Relaxed structures: P42/mnm IrO2(110) on P42/mnm ZnF2(100)

3 cells of IrO2(110) on 4 of ZnF2(100), with [1-10] along [001]; the film is strained by −0.9% and −1.2% in the plane and +0.6% along its normal. The learned potential PET-MAD placed the film on the substrate, for up to three pairs of terminations. DFT then relaxed up to 6 Å on each side of the interface, with the rest of the substrate held and the rest of the film rigid, and the same atoms of each slab alone.

The interface (64 F, 24 Ir, 48 O and 32 Zn atoms), relaxed in r2SCAN+rVV10:
168
Lattice="6.264 0 0 0 9.3659 0 0 0 44.8" pbc="T T F"
F 3.129 1.724 6.719
F 6.261 1.724 6.719
F 3.129 6.408 6.719
F 6.261 6.408 6.719
Zn 1.564 2.306 7.692
Zn 4.696 2.306 7.692
Zn 1.564 6.989 7.692
Zn 4.696 6.989 7.692
F 3.131 3.37 8.569
F 6.263 3.37 8.569
F 3.131 8.053 8.569
F 6.263 8.053 8.569
F 1.568 0.973 9.182
F 4.699 0.973 9.182
F 1.568 5.656 9.182
F 4.699 5.656 9.182
Zn 0.001 0.006 10.067
Zn 3.133 0.006 10.067
Zn 0.001 4.689 10.067
Zn 3.133 4.689 10.067
F 1.568 3.748 10.97
F 4.7 3.748 10.97
F 1.568 8.43 10.97
F 4.7 8.43 10.97
F 0 1.41 11.505
F 3.132 1.41 11.505
F 0 6.093 11.505
F 3.132 6.093 11.505
Zn 1.566 2.341 12.412
Zn 4.698 2.341 12.412
Zn 1.566 7.024 12.412
Zn 4.698 7.024 12.412
F 0 3.265 13.335
F 3.132 3.265 13.335
F 0 7.948 13.335
F 3.132 7.948 13.335
F 1.566 0.923 13.83
F 4.698 0.923 13.83
F 1.566 5.606 13.83
F 4.698 5.606 13.83
Zn 0 0 14.753
Zn 3.132 0 14.753
Zn 0 4.683 14.753
Zn 3.132 4.683 14.753
F 1.566 3.76 15.677
F 4.698 3.76 15.677
F 1.566 8.443 15.677
F 4.698 8.443 15.677
F 0 1.418 16.171
F 3.132 1.418 16.171
F 0 6.101 16.171
F 3.132 6.101 16.171
Zn 1.566 2.341 17.095
Zn 4.698 2.341 17.095
Zn 1.566 7.024 17.095
Zn 4.698 7.024 17.095
F 0 3.265 18.018
F 3.132 3.265 18.018
F 0 7.948 18.018
F 3.132 7.948 18.018
F 1.566 0.923 18.513
F 4.698 0.923 18.513
F 1.566 5.606 18.513
F 4.698 5.606 18.513
Zn 0 0 19.436
Zn 3.132 0 19.436
Zn 0 4.683 19.436
Zn 3.132 4.683 19.436
F 4.704 3.689 20.255
F 1.576 8.419 20.306
F 1.568 3.755 20.387
F 4.689 8.457 20.36
F 3.152 6.138 20.847
F 0.066 1.314 20.943
F 3.066 1.36 20.883
F 6.262 6.071 20.898
Zn 4.675 2.227 21.638
Zn 4.729 7.042 21.808
Zn 1.559 7.118 21.763
Zn 1.646 2.402 21.904
F 6.165 3.148 22.553
F 3.296 3.313 22.579
F 6.258 8.087 22.653
F 3.177 7.929 22.773
F 4.665 5.506 23.159
F 1.602 5.792 23.189
F 1.711 0.875 23.34
F 4.535 0.858 23.266
Zn 0.111 4.608 23.811
Zn 6.256 0.474 24.106
Zn 3.093 4.757 24.159
Zn 3.176 9.203 24.279
F 1.6 3.537 24.368
F 5.963 2.038 25.278
F 6.016 8.384 25.296
F 5.877 5.468 25.387
O 3.031 5.264 26.007
O 2.997 8.496 25.984
O 3.037 2.144 26.099
O 1.071 6.853 27.25
Ir 3.001 6.854 27.246
O 1.068 0.613 27.254
Ir 2.997 0.638 27.312
Ir 6.12 2.167 27.317
O 1.062 3.735 27.253
Ir 2.99 3.716 27.278
O 4.916 3.734 27.332
Ir 6.127 8.411 27.334
O 4.921 0.605 27.355
Ir 6.119 5.304 27.357
O 4.918 6.863 27.352
O 2.989 2.184 28.539
O 2.99 5.309 28.49
O 2.984 8.403 28.5
O 6.194 2.184 29.254
O 6.204 5.29 29.276
O 6.191 8.418 29.261
O 1.84 0.615 30.482
O 4.243 0.614 30.457
Ir 6.176 0.616 30.476
Ir 3.04 2.178 30.478
O 1.841 3.74 30.488
O 4.245 3.741 30.46
Ir 6.178 3.736 30.484
Ir 3.04 5.304 30.46
O 1.84 6.86 30.486
O 4.245 6.86 30.456
Ir 6.177 6.858 30.483
Ir 3.039 8.416 30.462
O 6.178 2.175 31.699
O 6.178 5.297 31.699
O 6.178 8.419 31.699
O 3.047 2.175 32.432
O 3.047 5.297 32.432
O 3.047 8.419 32.432
O 1.119 0.616 33.663
Ir 3.045 0.614 33.663
O 4.971 0.615 33.68
Ir 6.178 2.178 33.668
O 1.119 3.738 33.663
Ir 3.045 3.736 33.663
O 4.971 3.737 33.68
Ir 6.178 5.3 33.668
O 1.119 6.86 33.663
Ir 3.045 6.858 33.663
O 4.971 6.859 33.68
Ir 6.178 8.422 33.668
O 3.022 2.176 34.873
O 3.022 5.298 34.873
O 3.022 8.421 34.873
O 6.194 2.179 35.618
O 6.194 5.301 35.618
O 6.194 8.424 35.618
Ir 3.06 2.18 36.795
Ir 3.06 5.302 36.795
Ir 3.06 8.424 36.795
O 1.865 0.618 36.933
O 4.256 0.619 36.906
Ir 6.192 0.619 36.882
O 1.865 3.74 36.933
O 4.256 3.741 36.906
Ir 6.192 3.741 36.882
O 1.865 6.862 36.933
O 4.256 6.863 36.906
Ir 6.192 6.863 36.882
O 6.172 2.18 38.044
O 6.172 5.302 38.044
O 6.172 8.424 38.044

The strained slab of P42/mnm IrO2(110) alone (24 Ir and 48 O atoms), relaxed in r2SCAN+rVV10:
72
Lattice="6.264 0 0 0 9.3659 0 0 0 25.6" pbc="T T F"
O 3.077 2.178 6.807
O 3.078 5.3 6.807
O 3.077 8.422 6.807
O 1.153 0.617 7.99
Ir 3.084 0.617 7.986
O 5.014 0.617 7.975
O 1.153 3.739 7.99
Ir 3.084 3.739 7.986
O 5.014 3.739 7.975
O 1.153 6.861 7.99
Ir 3.084 6.861 7.987
O 5.014 6.861 7.975
Ir 6.217 2.178 8.077
Ir 6.217 5.3 8.077
Ir 6.217 8.422 8.077
O 3.076 2.178 9.236
O 3.076 5.3 9.236
O 3.076 8.422 9.236
O 6.158 2.177 9.989
O 6.158 5.299 9.989
O 6.158 8.421 9.989
O 1.858 0.616 11.183
O 4.261 0.616 11.203
Ir 6.192 0.616 11.207
Ir 3.061 2.177 11.189
O 1.858 3.738 11.183
O 4.261 3.738 11.203
Ir 6.192 3.738 11.207
Ir 3.061 5.299 11.189
O 1.858 6.86 11.183
O 4.261 6.86 11.203
Ir 6.192 6.86 11.207
Ir 3.061 8.421 11.189
O 6.195 2.177 12.434
O 6.195 5.299 12.434
O 6.195 8.421 12.434
O 3.063 2.177 13.166
O 3.063 5.299 13.166
O 3.063 8.421 13.166
O 1.135 0.618 14.397
Ir 3.061 0.616 14.398
O 4.987 0.617 14.415
Ir 6.195 2.179 14.402
O 1.135 3.74 14.397
Ir 3.061 3.738 14.398
O 4.987 3.739 14.415
Ir 6.195 5.301 14.402
O 1.135 6.862 14.397
Ir 3.061 6.86 14.398
O 4.987 6.861 14.415
Ir 6.195 8.423 14.402
O 3.038 2.178 15.607
O 3.038 5.3 15.607
O 3.038 8.422 15.607
O 6.21 2.181 16.353
O 6.21 5.303 16.353
O 6.21 8.425 16.353
Ir 3.077 2.182 17.529
Ir 3.077 5.303 17.529
Ir 3.077 8.425 17.529
O 4.272 0.62 17.64
Ir 6.208 0.621 17.616
O 4.272 3.742 17.64
Ir 6.208 3.743 17.616
O 4.272 6.864 17.64
Ir 6.208 6.865 17.616
O 1.881 0.619 17.668
O 1.881 3.741 17.668
O 1.881 6.863 17.668
O 6.188 2.182 18.778
O 6.188 5.304 18.778
O 6.188 8.426 18.778
